Relaxed structures from a DFT study of interstitial O near the interface of amorphous HfO2 on amorphous InGaZn4O7

They can include metastable forms and reference structures, such as a clean host or a free molecule. Learned potentials proposed many of the starting structures, and made any amorphous part.

A periodic cell (Ga11Hf40In11O158Zn44), relaxed in r2SCAN:
264
Lattice="11 0 0 0 11 0 0 0 26.5684" pbc="T T T"
O 4.396 8.625 0.144
O 10.943 7.096 0.538
O 2.938 6.519 0.652
In 1.408 2.5 0.867
O 6.791 8.923 0.889
O 9.759 9.465 0.87
Zn 7.343 7.051 1.118
Zn 0.193 10.762 1.113
O 1.303 4.486 1.419
O 6.136 5.478 1.36
Zn 2.874 8.4 1.466
O 5.215 10.969 1.523
Zn 5.915 1.81 1.581
O 1.907 10.003 1.597
In 8.024 10.476 1.555
Zn 4.402 6.084 1.956
O 10.832 1.551 2.053
Zn 3.395 0.1 2.232
O 7.844 1.432 2.18
Zn 10.146 7.901 2.18
O 2.617 1.878 2.475
Zn 5.589 9.119 2.487
O 8.882 4.105 2.721
Zn 6.921 4.383 2.748
O 8.421 7.189 2.768
Ga 9.265 2.331 2.853
O 4.259 7.84 2.895
O 5.501 3.088 2.998
Zn 1.378 5.272 3.126
O 3.386 5.483 3.55
O 7.117 9.86 3.527
O 0.091 6.612 3.623
Zn 0.952 1.847 3.739
In 3.564 3.325 3.729
O 10.242 9.23 3.92
In 9.071 5.7 4.145
O 4.103 10.727 4.111
O 1.511 3.651 4.284
Zn 5.975 0.115 4.508
O 2.226 8.412 4.538
O 9.989 1.905 4.57
Ga 3.607 7.04 4.641
Zn 8.265 8.735 4.56
O 7.109 4.861 4.685
Ga 0.432 8.047 4.751
Zn 10.107 10.982 4.778
O 1.328 0.324 5.092
O 7.01 1.546 5.221
Zn 6.148 3.276 5.201
Ga 2.804 10.07 5.188
O 4.29 2.738 5.555
O 8.265 7.18 5.685
O 5.111 7.366 5.673
Zn 1.112 4.724 5.876
O 10.113 5.016 5.877
O 8.838 10.359 6.105
Zn 9.659 3.111 6.221
O 2.463 6.125 6.226
Zn 6.599 6.126 6.165
O 5.866 10.735 6.536
O 0.109 7.976 6.557
Zn 4.683 1.303 6.721
Ga 1.255 1.358 6.654
Ga 7.669 0.679 6.819
Zn 5.321 8.908 6.797
O 0.617 3.04 6.909
O 5.484 4.646 6.917
O 3.244 9.405 6.898
O 8.23 2.492 7.32
In 9.534 6.597 7.344
Zn 10.164 9.613 7.374
O 2.879 1.045 7.461
Zn 3.755 5.279 7.486
Zn 2.024 7.696 7.534
O 0.107 0.332 7.683
O 7.689 5.589 7.984
In 6.763 3.615 8.364
O 6.335 8.263 8.366
O 5.286 2.065 8.471
Ga 2.669 10.433 8.494
O 7.657 0.206 8.663
Zn 0.713 3.902 8.711
O 10.744 5.583 8.748
O 9.424 8.392 8.742
O 3.494 6.905 8.844
O 2.676 4.156 8.868
O 1.456 9.08 8.868
Zn 3.378 2.349 9.17
Ga 0.254 0.944 9.426
Zn 5.786 0.504 9.488
Zn 4.636 8.344 9.49
In 6.738 6.441 9.638
O 4.216 10.242 9.6
O 10.755 2.63 9.815
In 7.711 9.342 9.756
O 2.045 0.767 9.859
O 5.361 4.91 10.066
Zn 8.273 1.344 10.326
In 10.938 8.958 10.321
O 10.085 10.908 10.349
O 7.398 3.125 10.424
In 3.323 5.513 10.448
Ga 10.303 5.914 10.476
O 8.449 6.122 10.886
O 6.066 8.012 10.879
O 4.065 2.121 11.036
O 6.918 -0.001 11.054
O 0.526 7.13 11.106
Zn 5.596 3.343 11.33
In 3.341 0.009 11.511
O 8.94 8.881 11.481
Zn 8.434 4.26 11.642
O 10.43 4.557 11.74
Zn 10.777 2.628 11.762
O 1.595 9.81 11.932
O 2.296 4.616 12.073
O 3.719 6.911 12.097
Zn 2.07 7.967 12.163
Zn 9.393 10.65 12.22
O 9.085 1.614 12.269
Zn 2.74 2.689 12.379
Zn 8.308 7.399 12.535
Ga 5.174 7.966 12.587
O 4.725 9.767 12.589
Zn 6.415 10.79 12.899
O 1.025 1.84 12.977
Zn 0.584 5.461 13.065
O 5.159 4.009 13.156
O 6.556 7.033 13.423
O 3.706 0.95 13.459
O 8.195 4.113 13.574
Zn 3.509 5.135 13.597
Zn 1.051 10.876 13.674
O 6.549 1.614 13.774
Ga 8.28 2.275 13.84
O 1.395 7.134 13.776
O 9.546 6.681 13.882
O 10.206 9.99 13.856
Zn 6.491 5.091 13.965
Zn 10.748 8.141 14.308
O 7.167 9.598 14.27
O 2.965 3.22 14.381
O 10.951 4.287 14.641
Zn 4.091 10.275 14.58
Hf 4.82 2.251 14.663
O 4.523 8.227 14.709
O 2.194 9.742 14.879
Hf 1.149 2.705 14.98
O 9.311 1.535 15.175
Hf 9.287 5.264 15.329
O 3.126 5.77 15.422
Hf 2.58 7.726 15.41
Hf 8.746 10.34 15.355
Hf 6.519 7.849 15.522
O 0.977 0.871 15.601
O 7.267 5.898 15.611
O 4.772 0.695 16.005
O 5.119 3.773 16.032
O 0.646 7.957 16.145
O 8.467 8.357 16.108
O 8.209 3.771 16.242
O 7.538 0.465 16.543
O 10.247 10.01 16.613
O 1.859 3.318 16.809
Hf 1.31 10.282 16.853
O 5.378 6.567 17.01
O 5.873 9.104 17.004
Hf 3.404 4.645 17.104
O 9.817 6.03 17.119
Hf 8.736 2.07 17.216
O 2.9 8.772 17.185
Hf 6.609 4.716 17.37
Hf 10.095 8.036 17.45
Hf 5.844 0.069 17.655
O 1.948 0.692 18.081
O 10.265 3.515 18.058
Hf 4.468 7.924 18.184
O 10.151 1.032 18.3
O 7.243 2.853 18.328
O 2.973 6.222 18.313
Hf 0.917 2.301 18.515
O 4.892 4.264 18.497
O 0.331 9.384 18.635
O 7.689 5.817 18.749
O 8.753 8.649 18.917
O 7.486 0.273 19.01
O 4.73 9.876 18.966
O 5.09 1.485 19.211
O 2.314 3.788 19.237
Hf 9.578 5.102 19.179
O 0.281 6.827 19.318
Hf 9.354 10.596 19.557
O 5.623 7.394 19.825
Hf 4.186 3.22 20.08
Hf 1.842 5.667 20.082
Hf 7.203 1.973 20.313
Hf 7.655 7.645 20.273
O 8.652 3.618 20.367
Hf 1.065 8.767 20.364
O 0.629 1.981 20.518
O 2.746 7.564 20.614
O 2.391 10.306 20.565
Hf 4.355 10.958 20.559
O 10.95 4.659 20.735
O 8.975 1.101 20.851
O 8.979 6.378 20.947
O 10.866 10.329 21.047
O 5.889 3.397 21.12
O 3.333 1.662 21.186
O 3.588 5.011 21.191
O 8.327 9.488 21.282
O 6.16 0.5 21.442
Hf 10.007 2.723 21.563
Hf 4.681 7.336 21.663
Hf 1.59 0.712 21.848
O 4.72 9.41 21.869
O 6.707 7.924 22.148
O 10.951 7.98 22.059
O 1.405 5.936 22.315
Hf 10.229 5.877 22.467
O 7.861 2.523 22.671
O 5.712 5.848 22.691
Hf 6.609 9.98 22.677
Hf 9.881 9.847 22.838
O 10.845 1.14 22.952
O 1.736 3.259 22.965
Hf 6.527 4.031 22.985
O 1.639 9.733 23.003
Hf 2.97 4.675 23.14
O 10.299 3.928 23.192
O 3.562 7.298 23.361
O 8.258 5.449 23.462
Hf 1.535 7.719 23.455
O 8.272 10.867 23.532
O 4.613 3.462 23.68
O 2.378 1.007 23.801
O 8.817 8.245 23.784
Hf 7.098 7.05 24.108
O 5.708 0.629 24.286
Hf 0.542 2.467 24.488
O 10.964 6.711 24.47
O 6.038 8.877 24.486
Hf 7.756 1.464 24.649
O 10.776 9.65 24.719
Hf 4.059 1.89 24.94
Zn 9.117 4.113 24.884
O 2.484 5.669 24.857
O 7.149 3.529 24.989
Hf 1.834 10.44 24.999
O 9.54 2.098 25.099
O 5.596 6.115 25.306
O 2.139 8.42 25.283
Hf 3.908 7.181 25.472
O 2.374 2.903 25.622
Hf 9.846 8.085 25.644
O 10.966 4.107 25.719
O 3.649 0.021 25.795
O 8.184 6.971 25.919
O 0.795 0.857 26.062
Hf 5.568 10.182 26.054
O 7.343 0.285 26.263
Zn 5.891 4.381 26.266
Hf 1.087 5.643 26.366
O 5.081 2.607 26.53

A periodic cell (Ga11Hf40In11O158Zn44), relaxed in r2SCAN:
264
Lattice="11 0 0 0 11 0 0 0 26.5684" pbc="T T T"
O 4.404 8.601 0.142
O 10.964 7.095 0.551
O 2.968 6.451 0.658
In 1.428 2.503 0.841
O 6.781 8.947 0.929
O 9.716 9.468 0.882
Zn 7.356 7.09 1.123
Zn 0.143 10.762 1.061
O 6.194 5.518 1.327
Zn 5.933 1.783 1.448
O 1.88 9.942 1.373
O 1.296 4.464 1.46
Zn 2.877 8.337 1.462
O 5.197 10.967 1.531
In 7.996 10.487 1.61
Zn 4.442 5.995 1.967
Zn 3.332 0.031 2.09
O 10.848 1.536 2.054
Zn 10.176 7.9 2.179
O 7.818 1.417 2.342
O 2.619 1.821 2.436
Zn 5.546 9.112 2.522
O 5.462 3.199 2.662
O 8.939 4.101 2.711
Zn 6.967 4.367 2.707
Ga 9.306 2.332 2.835
O 8.435 7.234 2.792
O 4.25 7.764 2.88
Zn 1.459 5.175 3.194
O 3.451 5.383 3.587
O 0.126 6.521 3.618
O 7.051 9.939 3.598
Zn 1.002 1.796 3.712
In 3.701 3.183 3.679
O 10.295 9.184 3.897
O 3.973 10.514 3.949
In 9.074 5.7 4.14
Zn 5.74 0.213 4.351
O 1.698 3.515 4.391
O 2.205 8.323 4.547
Zn 8.241 8.687 4.477
O 9.999 1.864 4.576
O 7.121 4.851 4.649
Ga 3.623 6.99 4.614
Ga 0.416 7.952 4.756
Zn 10.163 10.923 4.776
O 4.9 1.997 5.024
O 1.308 0.284 5.101
Ga 2.756 9.994 5.153
Zn 6.199 3.374 5.353
O 8.319 7.17 5.667
O 5.071 7.302 5.71
Zn 1.16 4.716 5.891
O 10.173 5.021 5.856
Zn 9.792 3.125 6.116
Zn 6.585 6.115 6.125
O 8.934 10.197 6.103
O 2.472 6.108 6.239
O 7.446 1.986 6.304
O 5.915 10.693 6.342
Ga 1.262 1.353 6.642
O 0.149 7.918 6.573
Zn 4.751 1.285 6.801
Zn 5.3 8.875 6.767
Ga 7.624 0.173 6.898
O 0.651 3.04 6.938
O 5.377 4.47 6.885
O 3.254 9.434 6.888
O 8.245 2.787 7.272
In 9.503 6.587 7.339
O 2.91 1.091 7.422
Zn 10.333 9.547 7.426
Zn 3.766 5.322 7.496
Zn 2.036 7.698 7.53
O 0.078 0.373 7.671
O 7.628 5.615 7.986
O 6.349 8.356 8.374
O 5.276 2.035 8.52
In 6.606 3.715 8.464
Ga 2.68 10.462 8.482
O 7.669 0.211 8.712
Zn 0.704 3.916 8.739
O 10.709 5.574 8.748
O 9.438 8.393 8.778
O 1.401 9.147 8.806
O 2.666 4.175 8.902
O 3.504 6.936 8.851
Zn 3.353 2.369 9.206
Ga 0.243 0.959 9.423
Zn 4.661 8.376 9.502
Zn 5.772 0.548 9.629
In 6.768 6.505 9.642
O 4.202 10.264 9.612
O 2.044 0.797 9.835
O 10.715 2.636 9.821
In 7.742 9.352 9.825
O 5.381 4.929 10.05
Zn 8.303 1.377 10.402
O 7.389 3.135 10.446
In 10.963 8.977 10.358
O 10.084 10.925 10.364
In 3.32 5.539 10.461
Ga 10.31 5.938 10.478
O 8.461 6.145 10.905
O 6.094 8.042 10.898
O 4.088 2.119 11.047
O 6.948 0.019 11.099
O 0.573 7.13 11.078
Zn 5.599 3.363 11.383
In 3.333 0.017 11.54
O 8.979 8.893 11.527
Zn 8.444 4.287 11.657
O 10.443 4.574 11.739
Zn 10.792 2.649 11.778
O 1.589 9.813 11.92
O 2.314 4.625 12.09
O 3.74 6.937 12.077
Zn 2.089 7.975 12.181
O 9.105 1.629 12.304
Zn 9.428 10.669 12.259
Zn 2.756 2.695 12.402
Zn 8.328 7.408 12.572
Ga 5.186 7.982 12.617
O 4.731 9.778 12.591
Zn 6.405 10.806 12.947
O 1.036 1.841 12.979
Zn 0.582 5.471 13.084
O 5.158 4.031 13.176
O 6.574 7.037 13.433
O 3.717 0.965 13.468
O 8.2 4.123 13.581
Zn 3.5 5.129 13.634
Zn 1.061 10.887 13.706
O 6.557 1.636 13.791
O 1.415 7.136 13.783
Ga 8.291 2.29 13.878
O 9.579 6.678 13.895
O 10.23 9.991 13.882
Zn 6.499 5.099 13.99
Zn 10.77 8.142 14.341
O 7.188 9.6 14.28
O 2.965 3.228 14.403
O 10.953 4.283 14.645
Zn 4.096 10.285 14.606
Hf 4.819 2.252 14.687
O 4.543 8.219 14.705
O 2.204 9.737 14.882
Hf 1.153 2.707 14.998
O 9.335 1.535 15.193
Hf 9.298 5.266 15.353
O 3.128 5.771 15.449
Hf 2.601 7.728 15.427
Hf 8.763 10.335 15.38
Hf 6.532 7.85 15.542
O 1.002 0.868 15.611
O 7.283 5.9 15.626
O 4.78 0.698 16.023
O 5.118 3.778 16.046
O 8.486 8.353 16.121
O 8.217 3.762 16.243
O 0.669 7.944 16.164
O 7.549 0.468 16.548
O 10.272 10 16.625
O 1.854 3.32 16.821
Hf 1.331 10.283 16.875
O 5.394 6.576 17.02
O 5.887 9.11 17.013
Hf 3.405 4.644 17.136
O 9.834 6.029 17.134
Hf 8.748 2.068 17.238
O 2.925 8.781 17.192
Hf 6.619 4.713 17.387
Hf 10.12 8.034 17.476
Hf 5.859 0.076 17.675
O 1.967 0.697 18.094
O 10.267 3.512 18.072
Hf 4.487 7.924 18.202
O 10.172 1.026 18.304
O 7.255 2.858 18.341
O 2.992 6.233 18.333
Hf 0.924 2.301 18.528
O 4.903 4.266 18.511
O 0.355 9.386 18.651
O 7.699 5.807 18.75
O 8.769 8.656 18.927
O 7.509 0.282 19.014
O 4.745 9.877 18.978
O 5.101 1.484 19.218
O 2.33 3.795 19.233
Hf 9.581 5.104 19.196
O 0.297 6.833 19.327
Hf 9.374 10.598 19.579
O 5.648 7.412 19.841
Hf 4.2 3.218 20.097
Hf 1.851 5.663 20.104
Hf 7.22 1.977 20.331
Hf 7.675 7.679 20.308
O 8.664 3.626 20.387
Hf 1.08 8.762 20.386
O 0.646 1.979 20.527
O 2.759 7.558 20.643
O 2.406 10.3 20.589
Hf 4.367 10.958 20.573
O 10.96 4.659 20.743
O 8.997 1.111 20.856
O 8.991 6.389 20.95
O 5.908 3.403 21.12
O 10.887 10.328 21.065
O 3.349 1.657 21.203
O 3.59 4.989 21.206
O 8.359 9.503 21.296
O 6.175 0.505 21.443
Hf 10.029 2.729 21.575
Hf 4.703 7.352 21.681
Hf 1.598 0.706 21.868
O 4.724 9.424 21.898
O 10.972 7.967 22.069
O 6.721 7.964 22.172
O 1.418 5.915 22.324
Hf 10.228 5.884 22.488
O 7.866 2.516 22.677
O 5.759 5.861 22.657
Hf 6.606 10.018 22.724
O 1.741 3.214 22.945
Hf 9.905 9.848 22.864
O 10.844 1.134 22.954
Hf 6.551 4.043 22.988
O 1.634 9.712 23.038
Hf 2.96 4.642 23.147
O 10.316 3.926 23.21
O 3.591 7.283 23.377
O 8.288 5.461 23.458
Hf 1.561 7.694 23.465
O 4.632 3.456 23.646
O 8.295 10.862 23.572
O 2.365 0.97 23.822
O 8.857 8.235 23.784
Hf 7.121 7.056 24.107
O 5.738 0.578 24.253
Hf 0.548 2.445 24.491
O 10.977 6.7 24.482
O 6.076 8.873 24.517
Hf 7.769 1.482 24.666
O 10.779 9.668 24.765
Hf 4.068 1.87 24.884
Zn 9.147 4.119 24.905
O 2.479 5.655 24.855
O 7.187 3.549 24.986
O 9.555 2.079 25.113
Hf 1.848 10.405 25.055
O 5.613 6.095 25.269
O 2.148 8.378 25.296
Hf 3.925 7.144 25.482
O 2.4 2.901 25.592
O 10.994 4.086 25.745
Hf 9.861 8.079 25.653
O 3.68 0.014 25.793
O 8.196 6.986 25.923
O 0.807 0.873 26.067
Hf 5.58 10.166 26.077
O 7.306 0.372 26.336
Zn 5.92 4.382 26.274
O 5.107 2.595 26.418
Hf 1.105 5.631 26.392

A periodic cell (Ga11Hf40In11O158Zn44), relaxed in r2SCAN:
264
Lattice="11 0 0 0 11 0 0 0 26.5684" pbc="T T T"
O 4.386 8.604 0.138
O 10.946 7.102 0.551
O 2.95 6.458 0.655
In 1.439 2.511 0.823
O 6.769 8.947 0.898
O 9.7 9.478 0.858
Zn 0.13 10.772 1.021
Zn 7.342 7.09 1.108
O 6.169 5.535 1.304
Zn 5.913 1.779 1.402
Zn 2.854 8.345 1.448
O 1.854 9.947 1.392
O 1.286 4.468 1.466
O 5.175 10.965 1.521
In 7.978 10.488 1.584
O 10.844 1.552 1.992
Zn 4.423 6.001 1.965
Zn 3.308 0.044 2.083
Zn 10.164 7.908 2.169
O 7.791 1.419 2.315
O 2.607 1.84 2.438
Zn 5.53 9.103 2.486
O 5.411 3.21 2.579
O 8.9 4.102 2.68
Zn 6.928 4.352 2.668
Ga 9.296 2.336 2.76
O 8.42 7.246 2.783
O 4.226 7.776 2.877
Zn 1.459 5.156 3.211
O 3.447 5.392 3.597
O 0.107 6.476 3.648
O 7.036 9.933 3.561
Zn 0.986 1.823 3.69
In 3.711 3.196 3.691
O 10.291 9.138 3.866
O 3.947 10.551 3.938
In 9.031 5.698 4.12
Zn 5.726 0.244 4.268
O 1.704 3.507 4.421
O 9.993 1.836 4.479
Zn 8.211 8.682 4.459
O 7.057 4.906 4.579
Ga 3.616 7.003 4.615
O 2.194 8.32 4.583
Zn 10.214 10.9 4.663
Ga 0.407 7.922 4.757
O 4.963 2.045 5.001
O 1.285 0.283 5.083
Ga 2.746 10.009 5.147
Zn 6.299 3.375 5.387
O 8.264 7.179 5.685
O 5.047 7.348 5.721
Zn 1.063 4.674 5.908
O 10.051 4.945 5.854
Zn 9.582 3.043 6.04
O 8.925 10.322 6.004
Zn 6.528 6.111 6.097
O 2.423 6.053 6.257
O 5.974 10.812 6.261
O 7.739 2.369 6.445
Ga 7.673 0.484 6.638
Ga 1.191 1.343 6.634
O 0.089 7.912 6.561
Zn 4.68 1.288 6.746
Zn 5.365 8.964 6.728
O 0.455 2.984 6.911
O 5.436 4.467 6.915
O 3.318 9.518 6.864
In 9.472 6.558 7.33
O 2.862 1.153 7.4
Zn 10.211 9.557 7.359
Zn 3.78 5.27 7.498
Zn 2.006 7.633 7.526
O 0.102 0.29 7.689
O 7.692 5.449 8.02
O 6.375 8.358 8.339
In 6.782 3.491 8.369
O 7.617 0.173 8.492
O 5.274 1.999 8.479
Ga 2.648 10.463 8.455
Zn 0.672 3.905 8.689
O 10.717 5.59 8.735
O 3.489 6.921 8.811
O 9.417 8.397 8.752
O 1.468 9.067 8.789
O 8.34 1.426 8.864
O 2.624 4.161 8.856
Zn 3.304 2.363 9.185
Ga 0.173 0.951 9.425
Zn 4.657 8.352 9.43
Zn 5.679 0.542 9.631
In 6.714 6.388 9.61
O 4.181 10.238 9.586
O 2.014 0.756 9.806
In 7.738 9.295 9.841
O 10.801 2.653 9.861
O 5.231 4.967 10.04
In 0.003 8.931 10.295
In 3.213 5.566 10.434
O 10.163 10.825 10.402
Ga 10.291 5.926 10.467
O 7.282 3.334 10.554
Zn 8.117 1.572 10.766
O 6.069 7.986 10.844
O 8.45 6.198 10.879
O 6.911 0.002 11.016
O 4.056 2.108 11.014
O 0.588 7.099 11.062
Zn 5.471 3.477 11.348
O 8.944 8.882 11.541
In 3.304 10.996 11.514
Zn 8.393 4.41 11.749
Zn 10.796 2.677 11.793
O 10.391 4.59 11.76
O 1.592 9.799 11.942
O 2.264 4.607 12.077
O 3.703 6.907 12.109
Zn 2.073 7.974 12.212
Zn 9.5 10.634 12.238
O 9.13 1.61 12.403
Zn 2.736 2.68 12.392
Zn 8.295 7.418 12.586
Ga 5.172 7.955 12.559
O 4.73 9.753 12.552
Zn 6.386 10.787 12.92
O 1.022 1.83 12.987
Zn 0.554 5.47 13.095
O 5.116 4.034 13.193
O 3.726 0.947 13.442
O 6.535 7.025 13.428
O 8.166 4.127 13.641
Zn 3.464 5.147 13.605
Zn 1.059 10.879 13.709
O 6.553 1.621 13.771
O 1.382 7.131 13.8
O 9.547 6.672 13.904
O 10.225 9.986 13.9
Ga 8.274 2.299 13.953
Zn 6.443 5.091 14.038
O 7.177 9.596 14.261
O 2.942 3.209 14.397
Zn 10.741 8.134 14.355
O 10.926 4.281 14.649
Zn 4.081 10.276 14.591
Hf 4.802 2.252 14.667
O 4.516 8.236 14.723
O 2.189 9.733 14.891
Hf 1.127 2.7 14.997
O 9.346 1.549 15.24
Hf 9.274 5.262 15.368
O 3.108 5.769 15.432
Hf 2.583 7.729 15.439
Hf 8.744 10.339 15.374
Hf 6.502 7.86 15.532
O 0.995 0.863 15.615
O 7.264 5.911 15.639
O 4.755 0.706 16.015
O 5.114 3.78 16.035
O 8.465 8.363 16.114
O 0.646 7.957 16.176
O 8.195 3.758 16.264
O 7.511 0.486 16.513
O 10.241 10.012 16.636
O 1.835 3.325 16.816
Hf 1.308 10.285 16.88
O 5.364 6.583 17.013
O 5.872 9.118 17.008
Hf 3.389 4.646 17.116
O 9.812 6.035 17.147
O 2.898 8.787 17.207
Hf 8.718 2.056 17.273
Hf 6.6 4.722 17.397
Hf 10.09 8.044 17.476
Hf 5.837 0.088 17.657
O 1.956 0.698 18.096
O 10.247 3.515 18.087
Hf 4.468 7.931 18.2
O 10.172 1.031 18.306
O 2.966 6.231 18.314
O 7.236 2.895 18.365
Hf 0.914 2.307 18.52
O 4.879 4.274 18.502
O 0.317 9.397 18.661
O 7.678 5.829 18.761
O 8.734 8.672 18.918
O 7.527 0.337 18.969
O 4.744 9.883 18.972
O 5.085 1.49 19.206
O 2.314 3.797 19.23
Hf 9.563 5.11 19.198
O 0.285 6.847 19.334
Hf 9.369 10.602 19.574
O 5.625 7.413 19.835
Hf 4.183 3.222 20.089
Hf 1.841 5.667 20.091
Hf 7.209 1.991 20.337
Hf 7.653 7.676 20.294
O 8.647 3.642 20.405
Hf 1.065 8.759 20.383
O 0.637 1.986 20.521
O 2.752 7.562 20.623
O 2.393 10.3 20.571
Hf 4.352 10.963 20.561
O 10.948 4.665 20.739
O 8.989 1.12 20.851
O 8.982 6.402 20.944
O 5.889 3.412 21.114
O 10.878 10.334 21.064
O 3.335 1.661 21.193
O 3.572 4.995 21.198
O 8.346 9.513 21.286
O 6.168 0.501 21.419
Hf 10.026 2.735 21.567
Hf 4.683 7.364 21.675
Hf 1.584 0.703 21.85
O 4.705 9.433 21.894
O 10.952 7.975 22.07
O 6.706 7.973 22.16
O 1.401 5.926 22.317
Hf 10.213 5.887 22.478
O 5.745 5.873 22.645
O 7.834 2.512 22.67
Hf 6.591 10.025 22.714
O 10.834 1.138 22.948
O 1.725 3.229 22.94
Hf 9.882 9.856 22.854
Hf 6.537 4.056 22.978
O 1.639 9.708 23.02
Hf 2.944 4.657 23.141
O 10.298 3.928 23.207
O 8.273 5.471 23.443
O 3.568 7.278 23.369
Hf 1.538 7.698 23.466
O 4.619 3.469 23.63
O 8.278 10.87 23.567
O 2.36 0.974 23.794
O 8.832 8.249 23.782
Hf 7.103 7.061 24.094
O 5.719 0.576 24.227
Hf 0.534 2.452 24.481
O 10.955 6.701 24.481
O 6.051 8.874 24.504
Hf 7.75 1.495 24.652
O 10.775 9.66 24.744
Hf 4.056 1.87 24.848
Zn 9.135 4.129 24.903
O 2.456 5.661 24.856
O 7.178 3.565 24.976
Hf 1.84 10.41 25.024
O 9.537 2.083 25.105
O 5.593 6.099 25.251
O 2.137 8.386 25.292
Hf 3.907 7.147 25.475
O 2.393 2.905 25.573
Hf 9.842 8.082 25.643
O 10.982 4.088 25.745
O 3.664 0.017 25.776
O 8.184 6.978 25.91
O 0.803 0.875 26.036
Hf 5.559 10.167 26.058
O 7.275 0.383 26.321
Zn 5.897 4.387 26.26
O 5.101 2.593 26.373
Hf 1.089 5.635 26.398
